Relaxed structures: Fm-3m ZrB12(110) on F-43m ScPtSb(110)

3 cells of ZrB12(110) on 4 of ScPtSb(110), with [1-1-2] along [1-10]; the film is strained by −0.9% and −0.9% in the plane and +0.3% along its normal. The learned potential PET-MAD placed the film on the substrate, for up to three pairs of terminations. DFT then relaxed up to 6 Å on each side of the interface, with the rest of the substrate held and the rest of the film rigid, and the same atoms of each slab alone.

The interface (144 B, 40 Pt, 40 Sb, 40 Sc and 12 Zr atoms), relaxed in r2SCAN+rVV10:
276
Lattice="8.9639 0 0 0 12.6769 0 0 0 46.08" pbc="T T F"
Sb 2.244 6.236 7.019
Sb 6.725 6.236 7.019
Sb 2.244 12.575 7.019
Sb 6.725 12.575 7.019
Sc 2.244 3.084 7.299
Sc 6.726 3.084 7.299
Sc 2.244 9.422 7.299
Sc 6.726 9.422 7.299
Pt 0.001 1.497 7.382
Pt 4.483 1.497 7.382
Pt 0.001 7.836 7.382
Pt 4.483 7.836 7.382
Pt 2.238 4.739 9.448
Pt 6.72 4.739 9.448
Sc 0.001 6.318 9.432
Sc 4.483 6.318 9.432
Pt 2.238 11.078 9.448
Pt 6.72 11.078 9.448
Sc 0.001 12.657 9.432
Sc 4.483 12.657 9.432
Sb 0 3.183 9.451
Sb 4.482 3.183 9.451
Sb 0 9.521 9.451
Sb 4.482 9.521 9.451
Sb 2.241 0 11.684
Sb 6.723 0 11.684
Pt 0 1.585 11.684
Pt 4.482 1.585 11.684
Sc 2.241 3.169 11.684
Sc 6.723 3.169 11.684
Sb 2.241 6.338 11.684
Sb 6.723 6.338 11.684
Pt 0 7.923 11.684
Pt 4.482 7.923 11.684
Sc 2.241 9.508 11.684
Sc 6.723 9.508 11.684
Sc 0 0 13.925
Sc 4.482 0 13.925
Sb 0 3.169 13.925
Sb 4.482 3.169 13.925
Pt 2.241 4.754 13.925
Pt 6.723 4.754 13.925
Sc 0 6.338 13.925
Sc 4.482 6.338 13.925
Sb 0 9.508 13.925
Sb 4.482 9.508 13.925
Pt 2.241 11.092 13.925
Pt 6.723 11.092 13.925
Sb 2.241 0 16.166
Sb 6.723 0 16.166
Pt 0 1.585 16.166
Pt 4.482 1.585 16.166
Sc 2.241 3.169 16.166
Sc 6.723 3.169 16.166
Sb 2.241 6.338 16.166
Sb 6.723 6.338 16.166
Pt 0 7.923 16.166
Pt 4.482 7.923 16.166
Sc 2.241 9.508 16.166
Sc 6.723 9.508 16.166
Sc 0 0 18.407
Sc 4.482 0 18.407
Sb 0 3.169 18.407
Sb 4.482 3.169 18.407
Pt 2.241 4.754 18.407
Pt 6.723 4.754 18.407
Sc 0 6.338 18.407
Sc 4.482 6.338 18.407
Sb 0 9.508 18.407
Sb 4.482 9.508 18.407
Pt 2.241 11.092 18.407
Pt 6.723 11.092 18.407
Sb 2.241 0 20.647
Sb 6.723 0 20.647
Pt 0 1.585 20.647
Pt 4.482 1.585 20.647
Sc 2.241 3.169 20.647
Sc 6.723 3.169 20.647
Sb 2.241 6.338 20.647
Sb 6.723 6.338 20.647
Pt 0 7.923 20.647
Pt 4.482 7.923 20.647
Sc 2.241 9.508 20.647
Sc 6.723 9.508 20.647
Sc 4.482 0.001 22.922
Sc 8.962 0.002 22.884
Sb 4.489 3.156 22.89
Sb 8.963 3.176 22.863
Pt 2.245 4.74 22.884
Pt 6.724 4.742 22.87
Sc 0.005 6.324 22.895
Sc 4.48 6.315 22.855
Sb 0.001 9.504 22.879
Sb 4.479 9.513 22.87
Pt 2.239 11.106 22.889
Pt 6.723 11.085 22.904
Pt 4.468 7.886 25.021
Pt 8.955 1.612 25.075
Sc 2.261 3.17 25.106
Sc 6.719 3.198 25.116
Sb 6.697 6.345 25.106
Pt 0.024 7.899 25.106
Sc 6.781 9.434 25.134
Sc 2.175 9.54 25.097
Sb 2.232 0.032 25.158
Pt 4.505 1.585 25.16
Sb 2.274 6.319 25.151
Sb 6.736 12.627 25.183
Sb 4.388 9.621 26.996
Sb 0.082 3.248 27.217
Sb 4.443 3.277 27.312
Pt 6.617 4.788 27.332
Sc 8.807 0.134 27.372
Sc 8.902 6.213 27.434
Sb 0.132 9.404 27.424
Pt 2.094 11.3 27.448
Pt 2.371 4.877 27.477
Sc 4.545 6.658 27.648
Sc 4.879 0.204 27.666
Pt 6.738 10.714 27.661
B 6.689 3.345 28.892
B 1.942 6.678 28.901
B 8.121 2.178 29.033
B 6.436 6.627 29.072
B 0.497 7.729 29.057
B 3.028 12.485 29.116
B 4.009 9.386 29.201
B 5.135 10.714 29.197
B 7.42 0.598 29.284
B 5.346 2.402 29.278
B 1.387 5.159 29.349
B 2.683 10.554 29.273
B 7.848 11.465 29.284
B 2.566 1.347 29.484
B 8.091 6.704 29.578
B 5.744 0.778 29.835
B 8.728 4.992 29.902
B 4.653 12.154 29.895
B 7.826 3.564 30.102
Zr 6.578 8.795 30.066
Zr 3.576 4.003 30.235
B 1.763 7.801 30.247
B 2.702 9.176 30.218
Zr 0.757 0.035 30.436
B 6.06 3.567 30.565
B 2.375 6.192 30.599
B 5.6 6.556 30.729
B 8.334 2.079 30.847
B 0.024 7.773 30.758
B 8.176 10.75 30.822
B 2.259 2.14 30.909
B 3.183 12.06 30.918
B 7.13 0.802 31.016
B 5.274 2.064 30.956
B 1.14 5.021 31.032
B 4.293 9.183 30.955
B 2.188 10.656 30.991
B 5.229 10.722 30.955
B 8.445 6.127 31.17
B 5.545 4.997 31.479
B 3.983 6.16 31.45
B 8.591 9.214 31.618
B 6.844 2.404 31.731
B 4.759 7.785 31.721
B 0.747 2.099 31.823
B 3.828 2.097 31.83
B 1.715 3.594 31.795
B 1.059 6.662 31.75
B 0.73 10.607 31.785
B 3.743 10.628 31.848
B 6.68 10.659 31.801
B 2.758 0.712 31.86
B 7.651 12.109 31.868
B 6.896 6.094 31.954
B 6.295 7.731 32.535
B 4.25 4.922 32.644
B 7.182 9.157 32.625
Zr 5.261 0.071 32.727
B 3.284 3.564 32.68
B 0.248 12.042 32.747
B 1.247 0.707 32.757
Zr 2.365 8.672 32.821
Zr 8.392 4.234 32.889
B 5.856 4.985 33.416
B 6.815 2.268 33.469
B 3.769 6.409 33.462
B 0.875 6.496 33.483
B 4.77 7.836 33.494
B 8.744 9.195 33.485
B 3.804 10.664 33.523
B 2.768 0.742 33.616
B 3.829 2.149 33.573
B 0.771 2.168 33.588
B 1.779 3.615 33.562
B 6.805 6.412 33.605
B 0.819 10.607 33.553
B 6.749 10.572 33.586
B 7.688 12.062 33.589
B 7.291 0.766 34.396
B 2.308 2.207 34.426
B 5.267 2.196 34.396
B 8.318 2.179 34.437
B 6.257 3.638 34.437
B 1.315 4.992 34.396
B 2.342 6.405 34.437
B 5.296 6.432 34.426
B 8.255 6.422 34.396
B 0.281 7.864 34.437
B 4.303 9.217 34.396
B 2.279 10.648 34.396
B 5.33 10.631 34.437
B 8.284 10.658 34.426
B 3.269 12.089 34.437
Zr 0.799 0.073 35.229
Zr 3.787 4.298 35.229
Zr 6.775 8.524 35.229
B 5.778 0.773 35.275
B 7.793 3.623 35.275
B 8.766 4.999 35.275
B 1.817 7.849 35.275
B 2.79 9.224 35.275
B 4.805 12.075 35.275
B 2.325 2.229 36.069
B 5.313 6.455 36.069
B 8.302 10.68 36.069
B 7.313 0.769 36.179
B 5.26 2.221 36.179
B 1.337 4.995 36.179
B 8.248 6.446 36.179
B 4.325 9.221 36.179
B 2.272 10.672 36.179
B 8.328 2.197 36.266
B 6.269 3.653 36.265
B 2.352 6.423 36.266
B 0.293 7.878 36.265
B 5.34 10.649 36.266
B 3.281 12.104 36.265
B 3.792 2.289 37.019
B 1.89 3.631 37.02
B 6.78 6.514 37.019
B 4.878 7.857 37.02
B 0.804 10.74 37.019
B 7.866 12.083 37.02
B 2.794 0.868 37.106
B 0.889 2.213 37.105
B 5.782 5.094 37.106
B 3.877 6.439 37.105
B 8.77 9.32 37.106
B 6.865 10.664 37.105
B 6.76 2.167 37.18
B 0.784 6.393 37.18
B 3.772 10.618 37.18
Zr 5.269 0.059 37.512
Zr 8.257 4.285 37.512
Zr 2.28 8.51 37.512
B 1.442 0.978 38.254
B 3.35 3.674 38.253
B 4.43 5.204 38.254
B 6.338 7.9 38.253
B 7.418 9.429 38.254
B 0.362 12.125 38.253
B 3.213 1.786 38.672
B 1.615 2.903 38.675
B 6.201 6.011 38.672
B 4.603 7.129 38.675
B 0.225 10.237 38.672
B 7.591 11.354 38.675
B 6.439 1.695 38.86
B 0.463 5.92 38.86
B 3.451 10.146 38.86
B 7.178 0.218 39.085
B 4.802 1.899 39.098
B 1.202 4.444 39.085
B 7.79 6.125 39.098
B 4.19 8.669 39.085
B 1.814 10.351 39.098

The strained slab of Fm-3m ZrB12(110) alone (144 B and 12 Zr atoms), relaxed in r2SCAN+rVV10:
156
Lattice="8.9639 0 0 0 12.6769 0 0 0 23.04" pbc="T T F"
B 6.15 2.006 6.167
B 8.238 4.207 6.445
B 4.945 10.47 6.546
B 4.614 1.849 6.62
B 3.142 6.666 6.647
B 4.59 8.908 6.553
B 2.059 10.855 6.641
B 3.05 12.256 6.628
B 1.755 5.944 6.66
B 0.088 7.145 6.67
B 0.344 8.695 6.652
B 7.532 1.193 6.797
B 7.37 2.983 6.783
B 0.151 5.474 6.762
B 2.988 1.349 6.861
B 4.709 7.23 6.879
B 1.826 7.802 6.944
B 0.371 10.353 6.925
B 2.858 9.302 6.964
B 4.77 11.984 7.118
B 5.841 0.653 7.203
Zr 0.75 0.029 7.681
Zr 6.772 8.482 7.747
Zr 3.801 4.2 7.757
B 8.125 2.149 8.226
B 2.25 2.151 8.241
B 5.209 2.188 8.307
B 6.377 3.499 8.262
B 1.11 5.109 8.289
B 8.495 6.244 8.306
B 5.388 6.455 8.274
B 5.259 10.62 8.314
B 8.338 10.662 8.307
B 7.177 0.701 8.414
B 2.356 6.384 8.357
B 0.328 7.831 8.365
B 4.115 9.221 8.354
B 2.426 10.405 8.394
B 3.356 12.008 8.367
B 0.673 2.177 9.096
B 1.698 3.648 9.068
B 5.836 4.903 9.089
B 6.941 6.322 9.111
B 6.755 10.547 9.121
B 2.823 0.697 9.217
B 3.801 2.147 9.218
B 3.791 6.342 9.218
B 4.692 7.84 9.217
B 8.766 9.157 9.232
B 0.918 10.504 9.232
B 7.722 12.027 9.214
B 6.713 2.139 9.299
B 0.916 6.501 9.326
B 3.85 10.661 9.319
B 1.256 0.72 10.03
B 6.29 7.765 10.049
B 3.257 3.587 10.083
B 4.283 4.91 10.076
B 7.237 9.142 10.094
B 0.322 11.996 10.056
Zr 5.291 0.055 10.199
Zr 8.213 4.238 10.25
Zr 2.328 8.508 10.276
B 0.747 2.14 10.944
B 1.728 3.601 10.927
B 6.837 6.339 10.93
B 2.753 0.711 11.002
B 3.803 2.144 10.977
B 6.771 2.164 10.96
B 5.792 4.929 10.964
B 3.771 6.341 11.004
B 0.832 6.419 10.976
B 4.774 7.811 10.986
B 8.75 9.167 11.013
B 0.839 10.596 10.998
B 3.802 10.62 10.972
B 6.746 10.592 10.964
B 7.761 12.039 10.975
B 7.283 0.723 11.832
B 5.259 2.153 11.832
B 1.307 4.949 11.832
B 8.247 6.379 11.832
B 4.295 9.174 11.832
B 2.271 10.605 11.832
B 8.31 2.136 11.873
B 2.3 2.164 11.862
B 6.25 3.595 11.872
B 2.335 6.362 11.873
B 5.288 6.39 11.862
B 0.274 7.821 11.872
B 5.322 10.588 11.873
B 8.277 10.615 11.862
B 3.262 12.046 11.872
Zr 0.791 0.03 12.664
B 5.77 0.73 12.711
B 7.785 3.58 12.711
Zr 3.779 4.255 12.664
B 8.758 4.956 12.711
B 1.809 7.806 12.711
Zr 6.767 8.481 12.664
B 2.782 9.182 12.711
B 4.797 12.032 12.711
B 2.318 2.186 13.505
B 5.306 6.412 13.505
B 8.294 10.637 13.505
B 7.306 0.727 13.615
B 5.253 2.178 13.615
B 1.33 4.952 13.615
B 8.241 6.403 13.615
B 4.318 9.178 13.615
B 2.265 10.629 13.615
B 8.32 2.154 13.701
B 6.262 3.61 13.7
B 2.344 6.38 13.701
B 0.286 7.835 13.7
B 5.332 10.606 13.701
B 3.274 12.061 13.7
B 2.786 0.825 14.542
B 0.881 2.17 14.541
B 3.784 2.246 14.455
B 1.883 3.588 14.456
B 5.774 5.051 14.542
B 3.869 6.396 14.541
B 6.772 6.471 14.455
B 4.871 7.814 14.456
B 8.762 9.277 14.542
B 6.857 10.621 14.541
B 0.796 10.697 14.455
B 7.859 12.04 14.456
B 6.752 2.124 14.616
B 0.776 6.35 14.616
B 3.764 10.575 14.616
Zr 5.261 0.016 14.948
Zr 8.249 4.242 14.948
Zr 2.273 8.467 14.948
B 1.435 0.935 15.69
B 3.342 3.631 15.689
B 4.423 5.161 15.69
B 6.33 7.857 15.689
B 7.41 9.386 15.69
B 0.354 12.082 15.689
B 3.206 1.743 16.108
B 1.607 2.86 16.11
B 6.194 5.969 16.108
B 4.595 7.086 16.11
B 0.218 10.194 16.108
B 7.583 11.311 16.11
B 6.431 1.652 16.296
B 0.456 5.877 16.296
B 3.444 10.103 16.296
B 7.17 0.175 16.521
B 4.795 1.857 16.534
B 1.194 4.401 16.521
B 7.783 6.082 16.534
B 4.183 8.626 16.521
B 1.807 10.308 16.534
